Relaxed structures from a DFT study of an O vacancy holding one H in amorphous InGaZnO4 of low density (5.53 g/cm³)

They can include metastable forms and reference structures, such as a clean host or a free molecule. Learned potentials proposed many of the starting structures, and made any amorphous part.

A periodic cell (24 Ga, 1 H, 24 In, 95 O and 24 Zn atoms, charge -1), relaxed in HSE06:
168
Lattice="13.1141 0 0 0 13.1141 0 0 0 13.1141" pbc="T T T"
O 5.387 3.241 0.131
Zn 6.473 7.418 0.215
O 11.502 5.909 0.395
In 9.497 6.352 0.449
O 11.982 0.456 0.498
O 11.679 10.241 0.546
O 1.946 2.28 0.585
Zn 0.457 9.894 0.558
O 7.568 1.833 0.669
Zn 1.861 4.169 0.841
O 3.905 8.101 0.789
O 6.478 9.281 0.913
O 6.002 12.308 0.877
O 3.646 4.992 0.993
Ga 4.683 9.82 1.006
O 8.14 4.734 1.052
In 7.629 11.059 1.068
O 2.236 12.393 1.246
Ga 4.275 6.573 1.691
O 9.707 0.606 1.81
Ga 2.508 1.008 1.773
O 6.109 6.505 1.932
O 4.362 1.219 2
Zn 4.578 3.281 2.067
In 10.703 9.233 2.056
Ga 11.514 0.791 2.247
Zn 12.301 5.892 2.194
O 9.295 7.608 2.161
O 9.303 10.688 2.176
Ga 8.266 1.612 2.355
O 0.827 4.712 2.447
O 1.193 9.802 2.375
O 4.17 10.743 2.541
O 12.221 7.803 2.563
Ga 2.361 11.188 2.647
O 11.685 2.545 2.813
Ga 7.537 4.605 2.88
In 5.344 12.65 2.898
In 7.309 7.746 3.134
O 1.495 1.35 3.231
O 8.82 3.163 3.207
O 6.881 11.231 3.206
Zn 0.405 2.886 3.344
O 5.997 3.761 3.287
O 3.292 6.61 3.284
O 7.062 0.812 3.471
O 3.246 3.72 3.627
Ga 0.089 8.983 3.583
O 12.158 12.934 3.62
Ga 2.188 5.186 3.653
Ga 10.514 3.527 3.825
O 11.195 5.238 3.752
Zn 9.9 6.68 3.872
O 5.446 8.312 3.939
O 8.077 5.956 3.953
O 11.627 9.962 3.958
Zn 8.666 10.974 3.982
O 1.943 11.731 4.329
O 7.999 9.148 4.539
Ga 4.377 7.094 4.708
In 5.904 10.163 4.651
Ga 11.426 11.636 4.682
In 0.808 0.287 4.907
In 4.759 3.709 5.074
O 4.865 11.973 5.092
Ga 6.74 1.171 5.203
O 1.5 5.566 5.319
O 0.424 8.319 5.253
O 9.72 11.923 5.257
O 4.963 1.685 5.44
O 0.224 2.304 5.392
O 5.107 5.689 5.628
O 10.511 3.427 5.686
O 10.258 7.303 5.694
O 3.274 8.034 5.816
Zn 3.005 11.784 5.886
O 12.625 12.004 6.038
O 7.283 2.71 6.057
Ga 1.616 7.241 6.165
Zn 11.851 8.307 6.209
Zn 8.604 8.48 6.227
Zn 1.273 3.816 6.285
In 11.104 5.396 6.416
O 7.208 13 6.472
Zn 3.521 1.382 6.748
O 3.075 3.313 6.727
O 5.893 9.873 6.698
O 2.014 0.241 6.773
In 11.978 2.161 6.966
Zn 4.117 9.126 7.088
In 8.916 3.043 7.189
In 9.049 12.432 7.233
O 12.671 4.137 7.313
O 7.488 7.334 7.442
In 5.574 11.966 7.362
O 10.101 1.38 7.524
O 8.564 10.078 7.477
O 3.529 10.957 7.536
Zn 6.135 2.088 7.619
O 9.504 4.95 7.712
In 5.584 6.08 7.673
O 12.164 6.76 7.656
H 1.573 7.286 7.719
O 11.708 9.506 7.702
Ga 12.418 11.251 7.676
O 5.46 3.918 8.067
O 4.898 0.713 8.162
O 10.791 11.87 8.322
Ga 8.624 6.32 8.527
In 6.809 9.36 8.578
O 12.599 1.13 8.654
Zn 0.081 5.448 8.668
Zn 10.03 10.054 8.696
In 3.477 3.673 8.798
O 7.599 2.55 8.903
O 0.586 11.468 8.917
O 4.568 9.025 9.019
In 1.428 0.271 9.072
O 1.946 5.014 9.071
Zn 11.676 7.948 9.101
O 6.335 11.303 9.249
O 7.192 5.516 9.405
Zn 3.92 7.221 9.351
Ga 3.375 10.481 9.379
O 8.684 13.056 9.373
O 9.779 7.322 9.537
In 10.822 0.455 9.604
O 2.65 1.941 9.573
Ga 6.487 3.852 9.826
Zn 4.739 0.249 10.145
O 3.177 12.142 10.093
O 2.212 9.357 10.225
O 7.137 8.328 10.295
Ga 8.031 1.516 10.429
O 9.229 9.995 10.449
Zn 0.546 10.263 10.459
O 4.742 3.921 10.565
O 13.087 6.064 10.636
O 12.128 9.065 10.635
Zn 7.768 11.761 10.558
Ga 1.742 5.586 10.808
Zn 6.504 6.613 10.827
O 3.074 6.809 11.002
Ga 8.883 8.161 10.986
O 6.528 0.584 11.09
O 0.81 0.718 11.184
O 9.76 1.52 11.187
O 7.537 3.315 11.303
O 11.364 12.301 11.337
In 2.315 2.046 11.652
O 2.351 4.242 11.949
In 10.71 10.321 11.863
O 3.858 0.663 12.042
In 12.269 7.357 12.104
In 2.765 8.541 12.111
O 8.045 6.923 12.229
O 0.882 11.225 12.227
Ga 4.375 4.615 12.299
O 5.436 6.109 12.259
Zn 2.858 11.997 12.282
Ga 12.958 12.755 12.27
O 10.27 8.166 12.358
O 8.722 11.715 12.461
O 3.795 10.325 12.593
In 9.95 0.273 12.824
O 0.882 8.15 12.883
In 5.654 0.993 13.048
Ga 7.261 3.539 13.074

A periodic cell (24 Ga, 24 In, 96 O and 24 Zn atoms), relaxed in r2SCAN:
168
Lattice="13.1141 0 0 0 13.1141 0 0 0 13.1141" pbc="T T T"
O 1.311 6.186 0.016
O 5.556 3.179 0.143
Zn 6.421 7.439 0.129
Ga 7.4 3.508 0.186
O 11.661 0.669 0.347
O 6.214 9.36 0.53
Zn 0.247 10.316 0.468
In 9.459 6.057 0.558
O 1.954 2.479 0.651
O 11.527 10.717 0.736
O 7.802 1.754 0.783
Zn 1.997 4.444 0.777
Ga 4.476 9.777 0.949
O 6.026 12.389 0.929
O 3.909 4.908 1.101
O 3.737 8.044 1.069
In 7.467 10.935 1.055
Zn 12.887 6.19 1.249
O 2.154 12.549 1.24
O 8.2 4.607 1.414
In 10.659 8.953 1.569
Ga 2.535 1.147 1.782
Ga 4.354 6.533 1.863
O 6.184 6.631 1.936
O 4.398 1.267 2.001
O 9.101 10.19 2.02
O 9.642 0.363 2.067
O 1.227 9.865 2.088
Ga 11.479 0.697 2.201
O 12.332 7.815 2.162
Zn 4.628 3.298 2.261
O 9.402 7.34 2.285
O 0.857 4.74 2.445
O 4.108 10.808 2.454
Ga 8.273 1.47 2.613
Ga 2.321 11.279 2.57
O 11.648 2.442 2.833
In 5.34 12.576 2.951
O 1.531 1.473 3.248
Zn 0.37 2.964 3.159
Ga 7.651 4.445 3.243
O 6.908 11.1 3.204
In 7.371 7.592 3.335
Ga 0.144 8.967 3.253
O 3.302 6.557 3.414
O 12.332 12.773 3.392
O 8.87 2.984 3.493
O 6.045 3.708 3.519
O 6.981 0.73 3.63
Ga 2.204 5.086 3.682
O 3.338 3.682 3.796
Zn 8.781 10.777 3.823
Zn 10.085 6.517 3.903
Ga 10.602 3.35 4.03
O 11.74 9.871 3.99
O 5.452 8.312 4.11
O 11.277 5.054 4.205
O 8.189 5.862 4.24
O 1.921 11.702 4.302
Ga 11.519 11.623 4.557
O 8.087 9.053 4.678
O 0.554 8.191 4.835
In 6.088 10.129 4.844
In 0.878 0.343 4.865
Ga 4.295 7.146 4.858
O 9.781 11.767 5.123
O 4.92 11.9 5.072
O 1.481 5.375 5.339
Ga 6.695 0.941 5.419
O 0.179 2.282 5.4
In 4.764 3.699 5.355
O 4.971 1.613 5.586
O 5.244 5.778 5.616
Zn 11.903 8.66 5.642
O 10.554 7.263 5.741
Zn 3.107 11.739 5.79
O 10.536 3.17 5.878
Ga 1.411 7.088 5.995
O 12.496 12.363 5.988
O 3.14 7.769 6.16
Zn 8.956 8.333 6.242
O 7.391 2.413 6.298
Zn 1.26 3.675 6.291
In 11.284 5.296 6.364
O 7.223 12.58 6.463
O 2.063 0.108 6.802
Zn 3.547 1.284 6.861
O 2.983 3.179 6.908
O 5.921 9.68 6.889
In 11.981 2.02 6.988
O 12.241 9.641 7.223
In 9.128 12.082 7.167
In 8.999 2.994 7.378
O 12.71 4.122 7.441
O 0.22 6.922 7.398
Zn 4.152 8.897 7.374
In 6.087 5.989 7.492
O 7.857 7.261 7.529
O 3.614 10.825 7.468
Ga 12.514 11.43 7.547
O 5.377 4 7.649
O 8.98 9.853 7.569
In 5.595 11.822 7.619
O 10.098 1.257 7.729
Zn 6.12 2.186 7.81
O 9.697 4.94 7.81
O 5.001 0.657 8.257
O 10.863 11.69 8.335
Zn 0.18 8.546 8.477
In 7.183 9.192 8.527
O 12.616 0.92 8.601
O 4.911 7.381 8.621
Zn 0.369 5.399 8.68
Ga 8.857 6.235 8.819
In 3.614 3.782 8.882
O 2.11 8.955 8.866
Zn 10.479 9.753 8.903
Ga 2.473 10.764 8.922
O 0.675 11.411 8.912
O 7.602 2.623 9.127
In 1.423 0.431 9.173
O 2.304 5.372 9.168
Zn 3.023 7.244 9.236
O 7.184 5.539 9.349
O 8.548 12.779 9.278
O 6.342 10.952 9.355
In 10.745 0.317 9.569
O 2.858 1.959 9.674
O 12.039 9.057 9.925
O 9.886 7.124 10.021
O 2.97 12.166 9.992
Zn 4.495 0.448 10.177
Ga 7.923 1.143 10.236
Ga 6.885 3.975 10.28
O 7.147 8.269 10.345
Zn 5.814 6.921 10.428
O 5.062 3.879 10.524
O 0.039 6.027 10.483
O 9.198 9.972 10.501
Zn 7.796 11.425 10.528
Zn 0.036 10.43 10.745
O 6.355 0.759 11.095
O 9.571 1.337 11.104
O 2.923 7.135 11.134
O 11.523 12.152 11.094
O 0.636 1.077 11.153
Ga 8.825 8.166 11.192
Ga 1.71 5.743 11.253
In 11.908 7.418 11.46
In 2.309 2.131 11.749
O 8.011 3.864 11.672
O 2.714 4.225 11.795
O 3.75 0.597 12.088
O 5.451 6.161 12.106
In 10.382 10.687 12.118
O 0.342 8.842 12.207
O 0.793 11.579 12.157
Ga 12.777 13.055 12.185
Ga 4.564 4.574 12.308
Zn 2.758 11.989 12.366
O 8.153 7.089 12.536
O 10.363 8.572 12.477
O 8.593 11.83 12.487
In 2.272 8.255 12.719
O 3.293 10.173 12.704
In 9.49 0.599 13.029
In 5.572 1.013 13.093
O 11.405 6.002 13.09

A periodic cell (24 Ga, 1 H, 24 In, 95 O and 24 Zn atoms, charge +1), relaxed in r2SCAN:
168
Lattice="13.1141 0 0 0 13.1141 0 0 0 13.1141" pbc="T T T"
Ga 7.253 3.417 0.037
O 11.502 6.011 0.293
O 5.489 2.991 0.357
In 9.43 6.197 0.369
O 11.759 10.351 0.439
O 11.935 0.553 0.469
O 7.89 1.685 0.588
Zn 0.545 10.077 0.557
O 2.103 2.272 0.743
O 3.558 5.315 0.71
Zn 1.96 4.164 0.945
O 6.019 12.242 0.908
O 3.645 8.281 1.004
O 6.462 9.264 0.967
Ga 4.667 9.878 1.017
O 8.13 4.654 1.089
In 7.669 11.031 1.087
O 2.219 12.339 1.324
In 10.654 9.052 1.614
O 6.059 6.56 1.709
Ga 4.23 6.715 1.71
Ga 2.559 0.936 1.891
O 9.759 0.44 1.978
O 9.254 7.504 2.046
Zn 4.682 3.083 2.124
Zn 12.289 5.874 2.12
O 9.358 10.522 2.13
O 4.387 1.088 2.157
Ga 11.58 0.693 2.267
Ga 8.322 1.5 2.404
O 12.166 7.803 2.448
O 1.188 9.801 2.352
O 0.8 4.712 2.477
O 4.207 10.747 2.605
Ga 2.391 11.148 2.731
O 11.746 2.476 2.809
Ga 7.574 4.545 2.933
In 7.245 7.745 2.975
In 5.404 12.586 2.989
O 8.825 3.098 3.205
Zn 0.457 2.844 3.33
O 3.292 6.595 3.329
O 6.973 11.19 3.257
O 1.566 1.331 3.358
O 6.005 3.779 3.354
O 7.066 0.816 3.52
O 3.282 3.711 3.52
Ga 0.063 8.945 3.487
O 12.303 12.837 3.601
Ga 2.197 5.159 3.652
O 11.137 5.198 3.733
Zn 9.87 6.719 3.747
Ga 10.529 3.425 3.764
O 8.055 5.981 3.932
O 5.438 8.248 4
Zn 8.799 10.861 3.952
O 11.676 9.881 4.186
O 1.969 11.642 4.428
O 8.053 9.045 4.478
In 6.019 10.082 4.721
Ga 11.503 11.642 4.718
Ga 4.33 7.076 4.786
In 0.894 0.26 5.015
In 4.736 3.636 5.075
O 0.392 8.161 5.121
O 4.941 11.857 5.225
O 9.779 11.869 5.247
Ga 6.768 1.131 5.286
O 4.951 1.591 5.396
O 1.567 5.499 5.351
O 0.256 2.313 5.454
O 10.436 3.297 5.627
O 10.378 7.294 5.628
O 5.069 5.642 5.678
Zn 11.719 8.713 5.814
Zn 3.092 11.667 5.935
O 3.252 7.917 6.025
O 7.209 2.718 6.142
In 10.922 5.323 6.085
Ga 1.557 7.195 6.115
Zn 8.681 8.357 6.135
O 12.651 12.076 6.116
Zn 1.317 3.774 6.25
O 7.325 12.917 6.469
Zn 3.59 1.33 6.787
O 3.095 3.252 6.75
O 6.01 9.766 6.787
O 2.11 0.143 6.875
In 11.969 2.224 6.973
O 12.524 4.42 7.086
In 8.894 3.01 7.253
Zn 4.318 8.939 7.295
In 9.138 12.223 7.277
O 7.574 7.297 7.396
O 8.937 9.909 7.418
In 5.667 11.927 7.398
O 10.16 1.408 7.619
In 5.787 6.005 7.58
O 12.019 9.4 7.582
O 3.57 10.698 7.56
Zn 6.107 2.159 7.743
O 9.496 4.991 7.653
Ga 12.52 11.251 7.727
O 1.051 7.146 7.926
O 4.972 0.673 8.149
O 5.43 3.975 8.232
H 3.288 5.714 8.277
O 10.893 11.732 8.423
Zn 0.049 5.454 8.521
In 7.209 9.361 8.503
O 12.664 1.122 8.603
Ga 8.655 6.317 8.614
O 4.813 7.593 8.638
In 3.352 3.859 8.84
Zn 10.355 9.645 8.821
Zn 12.982 8.292 8.914
O 0.78 11.326 8.949
O 7.591 2.681 8.96
Zn 2.861 7.193 9.107
Ga 2.62 10.775 9.11
In 1.468 0.468 9.155
O 6.487 11.198 9.169
O 1.331 4.276 9.33
O 8.692 13.056 9.329
O 7.04 5.727 9.438
O 9.714 7.442 9.547
In 10.813 0.467 9.579
O 3.009 1.953 9.709
O 2.333 9.13 9.939
Ga 6.42 4.038 9.98
O 3.04 12.271 10.023
Zn 4.591 0.444 10.127
Zn 5.866 7.164 10.33
Ga 7.997 1.538 10.392
O 12.812 6.251 10.391
O 7.092 8.579 10.379
O 12.095 9.15 10.391
O 9.229 10.042 10.401
Zn 7.797 11.756 10.52
O 4.646 4.344 10.695
Zn 0.603 10.1 10.848
Ga 1.185 5.269 10.863
O 6.503 0.583 11.038
O 2.592 6.524 10.995
Ga 8.814 8.201 11.024
O 9.72 1.581 11.142
O 0.797 0.938 11.19
O 11.427 12.408 11.269
O 7.449 3.351 11.354
In 2.405 2.109 11.78
In 12.14 7.536 11.946
In 10.578 10.578 11.864
Ga 3.889 5.403 11.986
O 4.905 7.048 11.963
O 3.862 0.597 12.104
O 1.972 4.191 12.081
In 2.965 8.423 12.072
O 8.027 6.878 12.171
O 0.96 11.413 12.216
Ga 12.947 12.916 12.227
O 10.217 8.377 12.446
O 0.85 8.539 12.436
Zn 2.909 12.008 12.358
O 3.836 10.315 12.523
O 8.766 11.784 12.474
In 9.808 0.503 12.908
In 5.71 0.903 13.04
Zn 6.46 7.504 13.11

A periodic cell (24 Ga, 1 H, 24 In, 95 O and 24 Zn atoms, charge +1), relaxed in HSE06:
168
Lattice="13.1141 0 0 0 13.1141 0 0 0 13.1141" pbc="T T T"
Ga 7.263 3.403 0.06
O 11.456 6.03 0.282
O 11.869 0.586 0.445
O 5.521 2.923 0.408
In 9.4 6.159 0.394
O 11.707 10.407 0.469
O 7.949 1.703 0.61
Zn 0.482 10.084 0.554
O 3.585 5.321 0.695
O 2.167 2.272 0.751
O 6.371 9.371 0.763
Zn 2.003 4.158 0.943
Ga 4.587 9.86 0.946
O 6.078 12.338 0.942
O 3.584 8.261 0.97
O 8.108 4.643 1.127
In 7.631 11.02 1.063
O 2.182 12.361 1.314
In 10.622 9.008 1.538
Ga 4.236 6.729 1.688
O 6.065 6.66 1.708
Ga 2.54 0.936 1.924
O 9.747 0.398 2.006
Zn 12.286 5.875 2.088
O 9.232 7.473 2.055
O 9.297 10.436 2.081
Zn 4.721 2.997 2.187
Ga 11.562 0.694 2.259
O 4.338 1.051 2.285
O 1.158 9.803 2.338
Ga 8.324 1.459 2.434
O 0.822 4.723 2.458
O 12.113 7.809 2.457
O 4.168 10.757 2.52
Ga 2.361 11.154 2.705
O 11.724 2.47 2.812
Ga 7.608 4.487 2.986
In 5.404 12.549 2.989
In 7.271 7.648 3.08
O 8.841 3.055 3.226
O 6.954 11.14 3.244
Zn 0.421 2.873 3.338
O 3.33 6.58 3.319
O 1.507 1.351 3.35
O 6.013 3.786 3.395
O 7.062 0.787 3.541
O 3.292 3.705 3.544
Ga 0.032 8.953 3.474
Ga 2.218 5.159 3.632
O 12.289 12.834 3.577
O 11.161 5.183 3.72
Zn 9.937 6.721 3.736
Ga 10.535 3.422 3.793
Zn 8.807 10.817 3.908
O 8.119 5.921 3.969
O 5.469 8.234 4.037
O 11.696 9.898 4.219
O 1.963 11.67 4.396
O 8.064 9.011 4.508
In 6.053 10.063 4.743
Ga 11.492 11.661 4.709
Ga 4.341 7.062 4.79
In 0.886 0.282 5.009
In 4.721 3.641 5.098
O 0.408 8.139 5.085
O 4.945 11.823 5.214
O 9.762 11.812 5.245
Ga 6.81 1.101 5.31
O 1.595 5.495 5.326
O 5.017 1.629 5.482
O 0.257 2.34 5.482
O 10.449 3.327 5.646
O 10.416 7.29 5.635
O 5.086 5.639 5.693
Zn 11.762 8.719 5.826
Zn 3.088 11.672 5.904
O 3.262 7.91 6.012
In 10.923 5.329 6.105
Ga 1.571 7.184 6.084
O 12.623 12.154 6.094
O 7.305 2.655 6.17
Zn 8.715 8.318 6.159
Zn 1.338 3.796 6.255
O 7.331 12.841 6.46
O 2.124 0.139 6.834
Zn 3.596 1.324 6.803
O 3.108 3.248 6.763
O 6.015 9.76 6.799
In 12.02 2.294 7.036
O 12.529 4.472 7.11
In 8.92 3.056 7.309
Zn 4.31 8.943 7.292
In 9.095 12.076 7.285
O 7.561 7.288 7.415
In 5.655 11.912 7.394
O 8.989 9.841 7.473
In 5.767 5.998 7.604
O 12.112 9.468 7.551
O 3.554 10.698 7.553
Zn 6.125 2.158 7.728
O 9.499 5.031 7.672
Ga 12.496 11.33 7.695
O 10.244 1.589 7.766
O 1.092 7.123 7.895
O 4.991 0.655 8.153
O 5.443 3.969 8.235
H 3.378 5.667 8.217
O 10.868 11.761 8.39
In 7.222 9.341 8.496
O 12.703 1.108 8.608
Zn 0.021 5.506 8.569
Ga 8.64 6.329 8.646
O 4.795 7.595 8.64
In 3.375 3.834 8.845
Zn 0.182 8.54 8.835
Zn 10.453 9.565 8.891
O 0.741 11.382 8.932
O 7.581 2.7 8.985
Zn 2.866 7.095 9.07
Ga 2.557 10.788 9.069
O 6.522 11.183 9.132
In 1.465 0.482 9.19
O 1.377 4.317 9.295
O 8.691 13.063 9.288
O 7.028 5.729 9.452
In 10.806 0.475 9.559
O 9.706 7.442 9.58
O 3.01 1.945 9.721
O 2.135 9.129 9.817
Ga 6.427 4.037 9.993
O 3.009 12.258 10.006
Zn 4.575 0.42 10.11
Zn 5.857 7.189 10.33
O 12.104 9.111 10.29
Ga 8.007 1.527 10.368
O 7.106 8.58 10.369
O 9.244 10.059 10.425
O 12.771 6.109 10.467
Zn 7.822 11.752 10.485
O 4.651 4.339 10.698
Ga 1.189 5.215 10.873
Zn 0.474 10.206 10.857
O 6.518 0.579 11.02
O 2.568 6.528 10.986
Ga 8.819 8.224 11.043
O 9.711 1.555 11.14
O 0.815 0.963 11.225
O 11.466 12.384 11.201
O 7.438 3.355 11.382
In 2.44 2.094 11.8
In 12.098 7.52 11.849
In 10.528 10.652 11.913
Ga 3.897 5.416 11.972
O 4.893 7.049 11.952
O 3.879 0.571 12.091
O 2.022 4.171 12.073
In 2.852 8.399 12.066
O 8.05 6.918 12.204
O 0.904 11.449 12.234
Ga 12.907 12.961 12.222
O 10.247 8.422 12.433
O 0.766 8.549 12.419
Zn 2.856 12.016 12.367
O 3.713 10.281 12.467
O 8.757 11.828 12.486
In 9.748 0.558 12.94
In 5.737 0.898 12.982
Zn 6.455 7.565 13.089

A periodic cell (24 Ga, 1 H, 24 In, 95 O and 24 Zn atoms, charge +1), relaxed in r2SCAN:
168
Lattice="13.1141 0 0 0 13.1141 0 0 0 13.1141" pbc="T T T"
Ga 7.285 3.454 0.022
O 5.506 3.04 0.317
In 9.424 6.338 0.38
O 11.819 9.794 0.398
O 11.989 0.414 0.514
O 11.495 6.075 0.458
O 7.879 1.713 0.589
O 3.565 5.342 0.639
Zn 0.64 9.953 0.582
O 2.185 2.319 0.701
Zn 1.957 4.213 0.875
O 6.095 12.234 0.901
O 3.758 8.321 0.977
O 6.571 9.249 0.985
Ga 4.775 9.916 1.006
O 8.17 4.684 1.077
In 7.759 11.026 1.136
O 2.271 12.353 1.265
O 6.093 6.54 1.695
Ga 4.263 6.718 1.663
Ga 2.6 0.955 1.84
O 9.787 0.496 1.961
O 4.437 1.101 2.103
Zn 4.68 3.132 2.077
O 9.347 7.577 2.133
In 10.819 9.136 2.104
Zn 12.329 5.867 2.236
O 9.492 10.664 2.21
Ga 11.61 0.708 2.293
Ga 8.351 1.558 2.389
O 1.253 9.81 2.402
O 0.845 4.698 2.473
O 12.368 7.767 2.629
O 4.266 10.783 2.581
Ga 2.454 11.176 2.693
O 11.774 2.484 2.837
Ga 7.571 4.568 2.898
In 7.299 7.796 2.924
In 5.453 12.602 2.968
O 8.858 3.139 3.225
O 1.584 1.312 3.29
Zn 0.504 2.851 3.345
O 6.028 3.745 3.33
O 3.313 6.591 3.263
O 6.997 11.202 3.268
O 7.106 0.836 3.513
O 3.289 3.731 3.5
O 12.336 12.823 3.609
Ga 2.2 5.188 3.693
Ga 0.273 8.911 3.651
Ga 10.566 3.448 3.809
O 11.208 5.204 3.831
Zn 9.847 6.633 3.828
O 8.015 6.004 3.908
O 5.499 8.288 3.894
Zn 8.789 10.956 4.014
O 11.731 9.85 4.162
O 2.044 11.668 4.393
O 8.077 9.106 4.478
Ga 4.382 7.119 4.675
In 6.039 10.074 4.745
Ga 11.55 11.619 4.726
In 0.947 0.251 4.979
In 4.727 3.654 5.041
O 4.969 11.851 5.247
O 9.838 11.965 5.24
Ga 6.768 1.205 5.256
O 0.527 8.279 5.347
O 4.95 1.623 5.431
O 0.317 2.28 5.424
O 1.59 5.574 5.39
O 5.061 5.666 5.603
O 10.374 7.298 5.619
O 10.512 3.334 5.664
O 3.378 8.102 5.819
Zn 11.772 8.644 5.909
Zn 3.1 11.613 5.942
O 7.216 2.785 6.127
Zn 8.736 8.407 6.116
O 12.731 12.006 6.104
In 11.141 5.368 6.223
Zn 1.289 3.841 6.31
Ga 1.778 7.284 6.363
O 7.297 13.018 6.485
Zn 3.569 1.36 6.816
O 3.09 3.3 6.769
O 6.006 9.751 6.828
O 2.132 0.127 6.873
In 11.988 2.092 6.909
In 8.935 3.038 7.198
In 9.173 12.455 7.219
O 12.606 4.117 7.27
O 7.631 7.303 7.34
Zn 4.332 8.872 7.32
O 8.859 10.076 7.321
In 5.895 5.99 7.449
In 5.651 11.958 7.382
O 10.129 1.365 7.546
H 13.06 7.061 7.523
O 3.596 10.671 7.568
Zn 6.125 2.155 7.718
O 9.597 4.965 7.681
O 11.846 9.441 7.675
Ga 12.563 11.186 7.723
O 12.172 6.711 7.763
O 4.957 0.709 8.207
O 5.408 4 8.173
O 10.951 11.87 8.358
Ga 8.67 6.283 8.534
O 4.593 7.297 8.531
In 7.251 9.497 8.513
O 12.641 1.154 8.666
Zn 10.218 10.072 8.73
In 3.393 3.824 8.842
Zn 12.838 5.137 8.846
O 7.607 2.682 8.933
Zn 2.527 7.276 8.903
O 0.802 11.338 8.947
O 1.715 5.075 9.081
Ga 2.631 10.778 9.102
In 1.441 0.418 9.155
Zn 11.622 7.912 9.205
O 6.409 11.279 9.221
O 7.067 5.703 9.345
O 8.728 13.077 9.351
O 9.747 7.336 9.538
In 10.851 0.46 9.65
O 2.746 2.055 9.664
Ga 6.458 4.04 9.932
O 2.399 9.161 9.971
O 3.072 12.27 10.022
Zn 4.749 0.228 10.165
Zn 5.742 7.126 10.179
O 7.063 8.463 10.233
O 9.156 10.022 10.337
Ga 8.036 1.568 10.407
O 4.67 4.366 10.624
O 12.701 6.122 10.604
O 12.023 9.128 10.628
Zn 7.782 11.821 10.561
Zn 0.664 9.876 10.805
Ga 1.277 5.491 10.887
O 2.709 6.637 10.975
Ga 8.746 8.105 10.972
O 6.599 0.523 11.082
O 0.811 0.821 11.232
O 9.763 1.572 11.181
O 7.45 3.327 11.327
O 11.384 12.301 11.348
In 2.395 2.079 11.756
Ga 3.94 5.436 11.933
O 4.986 7.051 11.921
In 10.562 10.392 11.896
O 3.92 0.605 12.043
O 1.966 4.208 11.964
In 3.11 8.467 12.037
O 7.964 6.746 12.1
O 0.967 11.267 12.214
Ga 12.971 12.771 12.244
In 12.165 7.626 12.273
O 10.051 8.251 12.339
Zn 2.918 11.995 12.325
O 1.002 8.437 12.464
O 3.964 10.362 12.501
O 8.825 11.704 12.502
In 9.88 0.418 12.909
In 5.734 0.926 13.074
Zn 6.49 7.469 13.093
